Relaxed point defects in N2Th3Te2O (P-4m2)

Each is one defect in a periodic cell, named by the atoms that it adds and removes. Nearby atoms may have rearranged, and its site needn't be the most stable one. Unless it was free, the lattice is the bulk crystal's, which may come from another functional.

Th in place of one N atom (N31O16Te32Th49, charge +6, atomic moments summing to 0.5 μB), loosely relaxed in r2SCAN+rVV10:
128
Lattice="8.2113 8.2113 0 -8.2113 8.2113 0 0 0 20.8637" pbc="T T T"
Th 0.006 2.044 1.066
Th -4.092 6.163 1.082
Th 0.002 6.164 1.072
Th 4.12 6.159 1.074
Th -4.092 10.255 1.082
Th 0.002 10.254 1.072
Th 4.12 10.258 1.075
Th 0.006 14.373 1.064
Te -2.115 4.142 3.187
Te 1.968 4.068 3.178
Te -2.14 8.217 3.22
Te 1.96 8.214 3.171
Te -2.115 12.296 3.184
Te 1.967 12.365 3.174
Te -6.252 8.217 3.265
Te 6.174 8.219 3.278
Th -0.05 2.251 5.101
Th 3.882 6.037 5.101
Th 3.881 10.41 5.103
Th -0.056 14.196 5.086
Th -0.136 6.21 5.199
Th -0.14 10.232 5.199
Th -4.218 6.233 5.259
Th -4.217 10.216 5.265
O 6.04 6.105 6.051
N 3.91 8.22 6.08
O 6.04 10.343 6.054
O 1.91 10.31 6.247
O 1.891 1.984 6.324
N -0.095 4.121 6.262
N 3.95 4.068 6.279
O 1.916 6.135 6.257
O -2.15 6.174 6.317
N -0.104 8.22 6.305
O -2.15 10.27 6.319
N -0.102 12.329 6.255
N 3.944 12.383 6.269
O 1.882 14.468 6.315
N -4.193 8.221 6.425
Th 5.945 8.22 6.95
Th 1.907 4.065 7.631
Th -2.158 4.165 7.588
Th 1.893 8.221 7.552
Th -2.158 12.283 7.593
Th 1.889 12.398 7.618
Th -2.104 8.221 7.766
Th -6.047 8.22 7.852
Te 3.899 10.437 8.934
Te -0.266 1.872 8.961
Te 3.954 6.048 8.964
Te -0.281 14.582 8.971
Te -4.141 6.116 9.249
Te -0.025 6.125 9.189
Te -4.146 10.321 9.25
Te -0.022 10.315 9.182
Th 5.468 8.271 10.02
Te -1.93 8.2 11.522
Te 2.466 8.222 11.501
Te -1.961 3.938 11.591
Te 2.158 4.116 11.561
Te -6.122 8.209 11.597
Te 2.162 12.286 11.566
Te -1.946 12.44 11.606
Te 6.5 8.18 12.515
Th -3.973 6.144 13.102
Th 0.148 6.141 13.102
Th -3.972 10.254 13.1
Th 0.148 10.256 13.104
Th 0.244 2.16 13.304
Th 0.251 14.226 13.303
Th 4.224 6.07 13.357
Th 4.227 10.321 13.375
O -1.904 6.147 14.416
N -3.957 8.198 14.423
N 0.156 8.196 14.385
O -1.904 10.247 14.423
N 0.163 4.148 14.525
O -5.98 6.112 14.535
O 2.174 6.14 14.514
O -5.983 10.285 14.533
O 2.174 10.257 14.524
N 0.168 12.249 14.532
N -3.983 12.278 14.548
N -3.979 4.12 14.553
N 4.207 8.197 14.637
O -1.903 2.111 14.675
N -7.99 8.199 14.674
O -1.906 14.284 14.676
Th -1.906 8.198 15.48
Th 2.203 4.104 15.65
Th -1.9 4.161 15.617
Th -5.959 8.199 15.605
Th 2.155 8.196 15.605
Th -1.902 12.236 15.613
Th 6.344 8.194 15.659
Th 2.205 12.293 15.658
Te -4.011 6.16 17.621
Te 0.064 6.174 17.613
Te -4.012 10.246 17.619
Te 0.068 10.231 17.616
Te 0.09 2.076 17.653
Te 4.162 6.135 17.652
Te 4.164 10.265 17.652
Te 0.092 14.33 17.655
Th -2.047 4.106 19.702
Th 2.062 4.104 19.71
Th -6.145 8.209 19.697
Th -2.047 8.208 19.685
Th 2.061 8.209 19.702
Th 6.163 8.21 19.692
Th -2.047 12.311 19.7
Th 2.063 12.314 19.71
N -4.096 4.103 20.844
N 0.007 4.105 20.834
N -6.149 6.159 20.841
N -2.049 6.159 20.832
N 2.064 6.158 20.843
N -8.206 8.209 20.821
N -4.097 8.21 20.835
N 0.004 8.209 20.821
N 4.12 8.209 20.839
N -6.148 10.259 20.841
N -2.049 10.259 20.83
N 2.064 10.261 20.843
N 6.163 10.257 20.833
N -4.096 12.315 20.842
N 0.007 12.313 20.832
N -2.048 14.372 20.831

Th in place of one Te atom (N32O16Te31Th49, charge +2), loosely relaxed in r2SCAN+rVV10:
128
Lattice="8.2113 8.2113 0 -8.2113 8.2113 0 0 0 20.8637" pbc="T T T"
N 6.156 10.263 -0.001
Th -0.001 2.051 1.135
Th -4.11 6.158 1.123
Th -0.003 6.161 1.13
Th 4.102 6.156 1.123
Th -4.107 10.263 1.125
Th -0.003 10.263 1.133
Th 4.099 10.263 1.13
Th -0.003 14.365 1.13
Te -2.062 4.114 3.233
Te 2.053 4.109 3.234
Te -6.159 8.204 3.236
Te 2.037 8.214 3.25
Te 6.149 8.202 3.234
Te -2.047 12.312 3.249
Te 2.038 12.313 3.249
Te -2.047 8.214 3.25
Th -0.014 2.053 5.335
Th -4.098 6.138 5.318
Th 4.113 6.179 5.318
Th -4.062 10.264 5.306
Th 4.058 10.264 5.327
Th -0.016 6.157 5.355
Th -0.012 10.264 5.387
Th -0.016 14.372 5.355
O -6.13 10.264 6.325
O 6.122 10.264 6.343
N -0.004 0.012 6.388
N -0.004 4.094 6.388
O -2.065 6.146 6.398
O -6.156 6.158 6.372
O 2.056 6.159 6.372
O 6.146 6.172 6.398
N -4.083 8.204 6.362
N -0.017 8.2 6.432
N 4.08 8.212 6.384
O -2.06 10.264 6.435
O 2.033 10.264 6.422
N -4.083 12.324 6.362
N -0.017 12.328 6.432
N 4.08 12.316 6.384
Th 2.104 4.106 7.637
Th -6.107 8.21 7.637
Th -2.101 4.063 7.722
Th 6.111 8.254 7.722
Th -2.06 8.191 7.785
Th 2.045 8.203 7.787
Th -2.06 12.338 7.785
Th 2.045 12.325 7.787
Te 0.009 6.019 9.288
Te -4.113 6.158 9.283
Te 4.097 6.158 9.281
Te -4.189 10.264 9.281
Te -0.025 10.264 9.293
Te 4.069 10.265 9.27
Te 0.01 14.509 9.288
Th 0.249 2.053 10.202
Te -1.982 3.999 11.526
Te 6.232 8.318 11.527
Te 2.047 4.094 11.615
Te -6.165 8.222 11.614
Te -2.063 8.196 11.558
Te 2.052 8.203 11.57
Te -2.063 12.33 11.559
Te 2.053 12.326 11.571
Th 0.002 10.264 13.032
Th -4.094 6.14 13.063
Th -0.004 6.175 13.094
Th 4.118 6.177 13.063
Th -4.09 10.264 13.106
Th 4.108 10.264 13.081
Th -0.004 14.353 13.094
Th -0.025 2.053 13.394
N -4.09 4.12 14.417
N 4.104 4.123 14.426
O -6.143 6.16 14.42
O -2.063 6.15 14.418
O 2.068 6.157 14.42
O 6.148 6.167 14.418
N -4.108 8.194 14.426
N -0.003 8.201 14.43
N 4.122 8.198 14.417
O -2.058 10.264 14.437
O 2.06 10.264 14.433
N -0.003 12.327 14.43
N -0.005 4.148 14.546
O -6.131 10.264 14.546
N -0.005 16.38 14.546
O 6.119 10.264 14.575
Th 2.086 4.144 15.549
Th -6.125 8.173 15.549
Th -2.048 8.213 15.485
Th 2.051 8.216 15.473
Th -2.048 12.316 15.485
Th 2.051 12.312 15.473
Th -2.087 4.144 15.568
Th 6.124 8.173 15.567
Te 0.002 2.052 17.619
Te -4.106 6.158 17.594
Te 0 6.178 17.597
Te 4.105 6.159 17.593
Te -4.097 10.266 17.591
Te -0.002 10.262 17.577
Te 4.091 10.266 17.598
Te -0.001 14.349 17.599
Th -2.053 4.101 19.735
Th 2.046 4.102 19.732
Th -6.166 8.212 19.731
Th -2.052 8.213 19.724
Th 2.046 8.213 19.725
Th 6.158 8.213 19.735
Th -2.052 12.313 19.724
Th 2.046 12.313 19.724
N 4.103 4.103 20.85
N -4.109 8.211 20.85
N 2.049 2.052 20.858
N -0.003 4.104 20.859
N -2.055 6.158 20.853
N 2.049 6.158 20.853
N 6.156 6.156 20.853
N -0.003 8.212 20.854
N 4.102 8.211 20.852
N 8.208 8.21 20.859
N -2.055 10.263 20.855
N 2.048 10.263 20.856
N -0.003 12.314 20.854
N 4.102 12.315 20.852
N 2.049 14.368 20.853

Th in place of one Te atom (N32O16Te31Th49, charge +4), loosely relaxed in r2SCAN+rVV10:
128
Lattice="8.2113 8.2113 0 -8.2113 8.2113 0 0 0 20.8637" pbc="T T T"
Th -0.001 2.051 1.126
Th -4.107 6.157 1.115
Th -0.001 6.161 1.121
Th 4.104 6.157 1.114
Th -4.104 10.263 1.12
Th -0.001 10.263 1.128
Th 4.102 10.263 1.12
Th -0.001 14.365 1.122
Te -2.059 4.109 3.248
Te 2.059 4.11 3.247
Te -6.153 8.205 3.247
Te 6.152 8.204 3.247
Te -2.042 8.218 3.258
Te 2.044 8.217 3.257
Te -2.043 12.31 3.258
Te 2.043 12.311 3.258
Th -0.001 2.052 5.29
Th -4.106 6.159 5.271
Th 0 6.186 5.315
Th 4.105 6.159 5.27
Th -4.07 10.264 5.304
Th 4.069 10.265 5.304
Th 0 14.342 5.315
Th 0 10.265 5.381
O -6.149 10.264 6.346
O 6.147 10.264 6.347
N 0 0.001 6.36
N -4.115 4.116 6.368
N 0 4.104 6.36
N 4.114 4.116 6.367
O -6.149 6.15 6.365
O -2.063 6.166 6.364
O 2.062 6.166 6.364
O 6.148 6.15 6.363
N -4.097 8.201 6.367
N -0.001 8.205 6.44
N 4.096 8.201 6.366
O -2.06 10.264 6.433
O 2.059 10.264 6.434
N -0.001 12.323 6.441
Th -2.096 4.134 7.614
Th 2.095 4.134 7.615
Th -6.115 8.183 7.614
Th 6.114 8.182 7.613
Th -2.059 8.198 7.774
Th 2.058 8.198 7.774
Th -2.06 12.33 7.774
Th 2.058 12.329 7.774
Te -0.001 6.021 9.259
Te -4.111 6.157 9.278
Te 4.109 6.163 9.275
Te -4.242 10.263 9.264
Te -0.005 10.263 9.301
Te 4.241 10.263 9.263
Te -0.001 14.505 9.261
Th 0.002 2.057 10.32
Te -2.07 8.207 11.547
Te 2.066 8.208 11.548
Te -2.064 12.323 11.547
Te 2.068 12.328 11.548
Te -1.989 4.048 11.59
Te 1.99 4.041 11.594
Te -6.219 8.277 11.588
Te 6.221 8.27 11.586
Th 0 10.264 13.031
Th -4.106 6.157 13.092
Th 0 6.189 13.122
Th 4.104 6.157 13.093
Th -4.096 10.265 13.123
Th 4.094 10.265 13.122
Th -0.001 14.338 13.122
Th 0.001 2.054 13.505
N -4.096 4.124 14.427
N 4.095 4.124 14.428
O -6.145 6.159 14.424
O -2.067 6.158 14.424
O 2.066 6.158 14.425
O 6.144 6.159 14.424
N -4.117 8.193 14.426
N -0.001 8.207 14.428
N 4.116 8.193 14.426
O -2.063 10.264 14.43
O 2.062 10.264 14.43
N -0.001 12.321 14.428
N 0 4.156 14.575
O -6.118 10.264 14.585
O 6.117 10.264 14.583
N 0 16.372 14.574
Th -2.047 8.22 15.498
Th 2.045 8.22 15.497
Th -2.047 12.308 15.498
Th 2.045 12.308 15.498
Th -2.099 4.157 15.593
Th 2.098 4.157 15.593
Th -6.114 8.159 15.594
Th 6.113 8.159 15.594
Te 0.001 2.053 17.616
Te -4.107 6.158 17.592
Te -0.002 6.185 17.597
Te 4.104 6.159 17.592
Te -4.09 10.264 17.594
Te -0.002 10.263 17.567
Te 4.087 10.263 17.594
Te -0.001 14.342 17.599
Th -2.051 4.102 19.733
Th 2.049 4.102 19.733
Th -6.163 8.212 19.733
Th -2.049 8.214 19.725
Th 2.047 8.214 19.724
Th 6.16 8.212 19.733
Th -2.049 12.312 19.724
Th 2.047 12.312 19.724
N -2.053 2.052 20.859
N 2.051 2.051 20.859
N -0.001 4.104 20.858
N -2.053 6.158 20.854
N 2.051 6.158 20.853
N -4.106 8.211 20.851
N -0.001 8.212 20.856
N 4.104 8.211 20.851
N 8.21 8.21 20.858
N -2.052 10.263 20.857
N 2.05 10.263 20.857
N -4.106 12.315 20.85
N -0.001 12.313 20.856
N 4.104 12.315 20.851
N -2.053 14.367 20.854
N 2.051 14.367 20.854

Th in place of one Te atom (N32O16Te31Th49, charge +6), loosely relaxed in r2SCAN+rVV10:
128
Lattice="8.2113 8.2113 0 -8.2113 8.2113 0 0 0 20.8637" pbc="T T T"
N 2.048 2.051 0.003
N -0.003 4.103 0.002
N 8.208 8.211 0.001
N 2.047 10.262 -0.002
N 6.156 10.262 0.002
Th -0.004 2.051 1.128
Th -4.109 6.157 1.109
Th -0.004 6.161 1.122
Th 4.102 6.157 1.109
Th -4.106 10.262 1.12
Th -0.004 10.262 1.13
Th 4.099 10.262 1.119
Th -0.004 14.364 1.122
Te -2.054 4.106 3.27
Te 2.049 4.107 3.27
Te -6.162 8.213 3.268
Te -2.042 8.216 3.279
Te 2.037 8.216 3.278
Te 6.157 8.212 3.27
Te -2.042 12.313 3.279
Te 2.041 12.314 3.278
Th -4.107 6.162 5.238
Th 4.101 6.16 5.238
Th 0 2.057 5.287
Th -0.002 6.179 5.331
Th -4.069 10.269 5.299
Th 4.064 10.269 5.299
Th -0.002 14.357 5.328
Th -0.002 10.269 5.372
N -0.002 0.045 6.439
N -4.127 4.128 6.378
N -0.002 4.065 6.447
N 4.122 4.128 6.38
O -6.147 6.159 6.371
O -2.068 6.164 6.369
O 2.063 6.164 6.372
O 6.141 6.159 6.369
N -4.088 8.196 6.376
N -0.001 8.203 6.449
N 4.083 8.196 6.374
O -6.144 10.267 6.389
O -2.06 10.269 6.448
O 2.056 10.269 6.448
O 6.141 10.267 6.387
N -0.002 12.334 6.452
Th -2.143 4.164 7.613
Th 2.138 4.162 7.615
Th -6.072 8.163 7.608
Th 6.066 8.162 7.606
Th -2.053 8.202 7.776
Th 2.048 8.203 7.775
Th -2.055 12.334 7.776
Th 2.049 12.333 7.775
Te -0.004 6.004 9.29
Te -4.113 6.163 9.32
Te 4.101 6.168 9.321
Te -4.276 10.263 9.308
Te -0.005 10.273 9.323
Te 4.275 10.265 9.305
Te -0.004 14.546 9.292
Th -0.014 2.022 10.259
Te -2.082 8.193 11.521
Te 2.077 8.189 11.521
Te -2.08 12.334 11.521
Te 2.07 12.337 11.52
Te -1.964 4.005 11.564
Te 1.949 4.004 11.558
Te -6.251 8.302 11.569
Te 6.238 8.296 11.574
Th -0.005 10.261 13.023
Th -4.111 6.154 13.095
Th -0.006 6.194 13.115
Th 4.097 6.153 13.095
Th -4.096 10.262 13.122
Th 4.081 10.262 13.122
Th -0.006 14.325 13.119
Th -0.006 2.051 13.586
N -4.103 4.122 14.417
N 4.09 4.122 14.416
O -6.149 6.155 14.411
O -2.074 6.155 14.409
O 2.061 6.154 14.41
O 6.136 6.154 14.412
N -4.12 8.187 14.417
N -0.006 8.199 14.411
N 4.106 8.187 14.418
O -2.067 10.261 14.417
O 2.055 10.261 14.418
N -0.006 12.321 14.413
N -0.006 4.152 14.566
O -6.117 10.261 14.58
O 6.103 10.261 14.578
N -0.006 16.37 14.565
Th -2.049 8.218 15.5
Th 2.035 8.218 15.501
Th -2.05 12.303 15.502
Th 2.036 12.303 15.502
Th -2.119 4.165 15.603
Th 2.105 4.165 15.604
Th -6.106 8.145 15.603
Th 6.092 8.145 15.601
Te -0.003 2.052 17.597
Te -4.108 6.156 17.586
Te -0.004 6.182 17.585
Te 4.104 6.157 17.586
Te -4.089 10.263 17.585
Te -0.006 10.264 17.555
Te 4.082 10.263 17.583
Te -0.004 14.339 17.587
Th -2.05 4.1 19.736
Th 2.044 4.1 19.737
Th -6.167 8.214 19.737
Th -2.05 8.214 19.726
Th 2.044 8.214 19.726
Th 6.161 8.214 19.736
Th -2.051 12.311 19.726
Th 2.044 12.31 19.727
N 4.103 4.102 20.854
N -2.055 6.157 20.855
N 2.048 6.157 20.856
N 6.157 6.156 20.855
N -4.108 8.212 20.854
N -0.003 8.212 20.86
N 4.102 8.211 20.854
N -2.054 10.262 20.861
N -0.003 12.313 20.86
N 4.103 12.314 20.854
N 2.048 14.368 20.856

Th in place of one Te atom (N32O16Te31Th49, charge -2, atomic moments summing to 1.1 μB), loosely relaxed in r2SCAN+rVV10:
128
Lattice="8.2113 8.2113 0 -8.2113 8.2113 0 0 0 20.8637" pbc="T T T"
N 4.115 4.113 0.02
N -2.057 6.174 0.035
N 2.05 6.185 0.038
N -4.09 8.203 0.028
N -0.007 8.218 0.004
N 4.086 8.21 0.024
N -6.149 10.264 0.033
N 2.041 10.264 0
N -0.008 12.313 0.004
N 4.09 12.319 0.027
N 2.053 14.341 0.043
N -2.06 14.355 0.029
N -0.003 4.132 0.064
N 6.133 10.264 0.095
N -0.004 16.399 0.053
Th 0 2.05 1.14
Th -4.108 10.266 1.137
Th -0.009 10.265 1.126
Th -4.103 6.153 1.158
Th -0.007 6.168 1.158
Th 4.105 6.161 1.153
Th 4.091 10.264 1.157
Th -0.01 14.362 1.155
Te -2.06 4.11 3.296
Te 2.054 4.105 3.295
Te -6.158 8.21 3.287
Te -2.055 8.219 3.286
Te 2.042 8.212 3.286
Te 6.149 8.205 3.293
Te -2.053 12.311 3.284
Te 2.042 12.319 3.289
Th -0.004 2.052 5.404
Th -4.11 6.159 5.399
Th -0.005 6.155 5.401
Th 4.101 6.157 5.399
Th -4.111 10.264 5.398
Th -0.004 10.264 5.396
Th 4.102 10.264 5.4
Th -0.005 14.373 5.4
O 2.049 2.053 6.438
N -0.004 4.104 6.443
N 4.103 4.105 6.441
O -2.058 6.159 6.434
O 2.049 6.158 6.434
O 6.153 6.158 6.434
N -4.108 8.212 6.441
N -0.004 8.21 6.436
N 4.099 8.21 6.441
N 8.207 8.212 6.443
O -2.058 10.264 6.432
O 2.048 10.264 6.433
O 6.153 10.264 6.437
N -0.004 12.318 6.436
N 4.099 12.317 6.441
O 2.049 14.369 6.434
Th -2.059 4.105 7.818
Th 2.049 4.106 7.819
Th -6.163 8.21 7.819
Th -2.056 8.212 7.814
Th 2.047 8.212 7.813
Th 6.153 8.212 7.818
Th -2.057 12.316 7.813
Th 2.047 12.316 7.813
Te -0.005 2.054 9.292
Te -4.109 6.156 9.287
Te -0.01 6.16 9.282
Te 4.101 6.159 9.288
Te -4.112 10.264 9.292
Te -0.005 10.265 9.286
Te 4.097 10.264 9.291
Te -0.009 14.369 9.282
Te -2.064 4.105 11.535
Te 2.049 4.112 11.517
Te -6.161 8.203 11.517
Te -2.042 8.21 11.536
Te 2.034 8.218 11.541
Te 6.149 8.211 11.536
Te -2.039 12.317 11.535
Te 2.034 12.314 11.541
Th -0.005 2.05 13.047
Th -0.003 6.138 13.05
Th -4.117 6.165 13.039
Th 4.093 6.151 13.035
Th -4.101 10.264 13.02
Th 4.088 10.264 13.045
Th -0.005 10.264 13.06
Th -0.001 14.388 13.051
O -6.109 10.264 14.277
N -0.01 0.014 14.406
N -0.012 4.095 14.404
O -2.06 6.171 14.395
O 2.043 6.163 14.393
N -4.079 8.206 14.393
N -0.006 8.208 14.419
N 4.062 8.202 14.396
O -2.049 10.263 14.425
O 2.039 10.264 14.435
O 6.113 10.264 14.358
N -4.082 12.321 14.391
N -0.005 12.321 14.418
N 4.068 12.326 14.402
O -2.061 14.353 14.393
O 2.045 14.365 14.398
Th 6.128 8.204 15.447
Th -2.079 4.109 15.456
Th 2.058 4.075 15.464
Th -6.15 8.242 15.471
Th -2.057 8.201 15.464
Th 2.038 8.192 15.468
Th -2.058 12.325 15.462
Th 2.039 12.335 15.47
Th 0.107 2.058 17.587
Te -0.004 6.119 17.606
Te -4.111 6.163 17.599
Te 4.104 6.164 17.6
Te -4.344 10.275 17.602
Te -0.016 10.259 17.598
Te 4.301 10.27 17.61
Te -0.004 14.414 17.594
Th -2.042 4.093 19.741
Th 2.044 4.131 19.741
Th -6.155 8.181 19.746
Th -2.057 8.194 19.735
Th 2.05 8.202 19.737
Th 6.161 8.224 19.735
Th -2.059 12.332 19.733
Th 2.053 12.325 19.739
N -2.058 10.264 20.86

Th in place of one Te atom (N32O16Te31Th49, charge -4), loosely relaxed in r2SCAN+rVV10:
128
Lattice="8.2113 8.2113 0 -8.2113 8.2113 0 0 0 20.8637" pbc="T T T"
N -2.055 6.188 0.045
N 2.052 6.187 0.045
N -4.084 8.209 0.026
N 4.081 8.208 0.028
N -4.085 12.322 0.028
N 4.08 12.324 0.028
N -2.054 14.345 0.045
N 2.051 14.345 0.043
N -0.001 4.136 0.112
N -6.138 10.265 0.123
N 6.135 10.264 0.125
N -0.001 16.397 0.111
Th -4.109 6.161 1.15
Th 4.106 6.161 1.148
Th -0.003 10.266 1.11
Th 4.088 10.267 1.148
Th -0.001 2.055 1.169
Th -0.003 6.179 1.163
Th -4.091 10.265 1.151
Th -0.001 14.353 1.163
Te -2.059 4.115 3.305
Te 2.058 4.115 3.304
Te -6.15 8.206 3.304
Te -2.049 8.219 3.286
Te 2.05 8.216 3.288
Te 6.146 8.201 3.304
Te -2.05 12.31 3.288
Te 2.047 12.307 3.286
Th -0.001 2.052 5.394
Th -4.106 6.158 5.389
Th -0.001 6.152 5.388
Th 4.106 6.157 5.389
Th -4.11 10.263 5.386
Th -0.001 10.263 5.38
Th 4.109 10.264 5.387
Th 0 14.375 5.387
N -0.001 0.001 6.439
O -2.053 2.052 6.434
O 2.052 2.053 6.435
N 0 4.103 6.439
O -6.159 6.158 6.429
O -2.053 6.158 6.429
O 2.052 6.158 6.428
O 6.159 6.157 6.429
N -4.103 8.212 6.434
N 0 8.211 6.426
N 4.102 8.211 6.434
O -2.053 10.263 6.422
O 2.052 10.263 6.422
N -4.103 12.315 6.433
N 0 12.316 6.427
N 4.102 12.316 6.434
Th -2.056 4.105 7.81
Th 2.055 4.106 7.809
Th -6.159 8.21 7.809
Th -2.051 8.211 7.796
Th 2.05 8.21 7.797
Th 6.158 8.21 7.81
Th -2.053 12.316 7.797
Th 2.052 12.316 7.797
Te 0.003 2.06 9.287
Te -4.106 6.166 9.281
Te 0.001 6.154 9.281
Te 4.107 6.164 9.282
Te -4.102 10.258 9.284
Te 0 10.267 9.278
Te 4.097 10.256 9.284
Te 0.001 14.359 9.281
Te -2.065 4.121 11.494
Te 2.063 4.117 11.495
Te -6.139 8.197 11.493
Te -2.041 8.214 11.535
Te 2.042 8.219 11.534
Te 6.135 8.193 11.491
Te -2.035 12.314 11.534
Te 2.034 12.306 11.534
Th -0.001 2.05 13.016
Th 0.001 6.141 13.046
Th -4.093 10.263 13.044
Th 4.093 10.263 13.044
Th 0 14.387 13.046
Th -4.107 6.157 13.064
Th 4.106 6.157 13.064
Th -0.001 10.262 13.082
N 0 4.111 14.337
O -6.118 10.262 14.264
O 6.118 10.261 14.263
N 0 16.412 14.335
O -2.052 6.168 14.387
O 2.052 6.167 14.388
N -4.077 8.209 14.403
N 0 8.209 14.432
N 4.077 8.209 14.403
O -2.045 10.263 14.44
O 2.044 10.262 14.439
N -4.075 12.318 14.401
N 0 12.316 14.43
N 4.074 12.318 14.401
O -2.052 14.36 14.388
O 2.051 14.36 14.389
Th -2.032 4.065 15.463
Th 2.031 4.066 15.465
Th -2.055 8.186 15.476
Th 2.054 8.186 15.476
Th -6.183 8.251 15.467
Th 6.182 8.252 15.468
Th -2.054 12.341 15.475
Th 2.053 12.34 15.476
Th -0.002 2.079 17.587
Te 0.001 6.07 17.59
Te -4.104 6.162 17.592
Te 4.1 6.158 17.587
Te -4.413 10.268 17.601
Te 0 10.256 17.591
Te 4.414 10.266 17.6
Te 0.001 14.439 17.599
Th -2.062 8.19 19.726
Th 2.06 8.19 19.727
Th -2.062 12.343 19.726
Th 2.058 12.342 19.725
Th -2.028 4.092 19.765
Th 2.025 4.092 19.761
Th -6.188 8.231 19.762
Th 6.184 8.231 19.762
N -2.048 10.266 20.845
N 2.043 10.266 20.846
N -0.002 8.22 20.851
N -0.002 12.311 20.852

Th in place of one Te atom (N32O16Te31Th49, charge +3, atomic moments summing to 0.5 μB), loosely relaxed in r2SCAN+rVV10:
128
Lattice="8.2113 8.2113 0 -8.2113 8.2113 0 0 0 20.8637" pbc="T T T"
N 6.156 10.263 -0.001
Th -0.001 2.052 1.127
Th -4.11 6.158 1.118
Th -0.002 6.16 1.124
Th 4.102 6.157 1.118
Th -4.107 10.263 1.119
Th -0.002 10.263 1.13
Th 4.099 10.263 1.123
Th -0.002 14.366 1.123
Te -2.064 4.108 3.239
Te 2.052 4.111 3.233
Te -6.158 8.205 3.234
Te -2.046 8.213 3.249
Te 2.039 8.215 3.25
Te 6.148 8.207 3.238
Te -2.045 12.312 3.248
Te 2.04 12.311 3.25
Th -0.013 2.053 5.299
Th -4.102 6.142 5.293
Th -0.014 6.161 5.34
Th 4.108 6.173 5.297
Th -4.07 10.267 5.301
Th 4.066 10.262 5.321
Th -0.016 14.361 5.334
Th -0.013 10.263 5.378
O -6.144 10.264 6.323
N -0.006 0.012 6.37
N -0.011 4.089 6.382
O -2.069 6.146 6.39
O 2.055 6.165 6.362
O 6.145 6.169 6.388
N -4.09 8.2 6.358
N -0.019 8.199 6.43
N 4.089 8.209 6.38
O -2.065 10.262 6.433
O 2.037 10.263 6.414
O 6.138 10.263 6.361
N -4.086 12.326 6.359
N -0.018 12.326 6.428
N 4.087 12.318 6.379
O 2.055 14.363 6.358
Th 2.098 4.123 7.627
Th -6.113 8.191 7.607
Th -2.111 4.095 7.684
Th 6.108 8.22 7.687
Th -2.062 8.191 7.775
Th 2.043 8.201 7.774
Th -2.064 12.335 7.773
Th 2.041 12.325 7.774
Te 0.005 6.028 9.278
Te -4.119 6.159 9.284
Te 4.099 6.16 9.286
Te -4.227 10.257 9.272
Te -0.021 10.264 9.291
Te 4.103 10.265 9.264
Te 0.014 14.504 9.272
Th 0.212 2.075 10.209
Te -1.962 4.003 11.547
Te 6.244 8.313 11.54
Te 2.033 4.081 11.618
Te -2.066 8.2 11.558
Te 2.057 8.201 11.567
Te -6.198 8.252 11.619
Te -2.065 12.327 11.556
Te 2.06 12.329 11.567
Th 0 10.264 13.039
Th -4.093 6.148 13.083
Th -0.002 6.181 13.113
Th 4.12 6.172 13.08
Th -4.087 10.266 13.123
Th 4.107 10.262 13.101
Th -0.005 14.348 13.114
Th -0.008 2.053 13.449
N -4.087 4.12 14.422
N 4.104 4.125 14.432
O -6.142 6.158 14.427
O -2.062 6.151 14.423
O 2.071 6.159 14.427
O 6.149 6.166 14.425
N -4.108 8.193 14.432
N 0 8.204 14.435
N 4.124 8.198 14.424
O -2.058 10.264 14.44
O 2.063 10.264 14.433
N 0 12.323 14.434
N -0.002 4.15 14.562
O -6.121 10.264 14.569
O 6.124 10.264 14.575
N -0.002 16.378 14.562
Th -2.046 8.214 15.494
Th 2.052 8.218 15.485
Th -2.046 12.314 15.494
Th 2.052 12.31 15.484
Th -2.088 4.147 15.581
Th 2.094 4.151 15.569
Th -6.119 8.167 15.571
Th 6.123 8.17 15.582
Te -0.001 2.052 17.619
Te -4.106 6.158 17.595
Te -0.001 6.181 17.598
Te 4.104 6.159 17.597
Te -4.089 10.264 17.592
Te 0.001 10.263 17.575
Te 4.09 10.264 17.593
Te 0.001 14.346 17.597
Th -2.052 4.102 19.736
Th 2.046 4.102 19.733
Th -6.165 8.213 19.732
Th -2.052 8.213 19.726
Th 2.047 8.213 19.725
Th 6.158 8.213 19.736
Th -2.052 12.313 19.726
Th 2.047 12.312 19.725
N 2.05 2.052 20.858
N -0.003 4.104 20.859
N 4.103 4.104 20.851
N -2.055 6.158 20.855
N 2.049 6.158 20.853
N 6.156 6.156 20.855
N -4.108 8.21 20.85
N -0.003 8.212 20.855
N 4.102 8.211 20.853
N 8.209 8.21 20.859
N -2.053 10.263 20.857
N 2.048 10.263 20.856
N -0.002 12.314 20.855
N 4.102 12.315 20.853
N 2.05 14.368 20.853
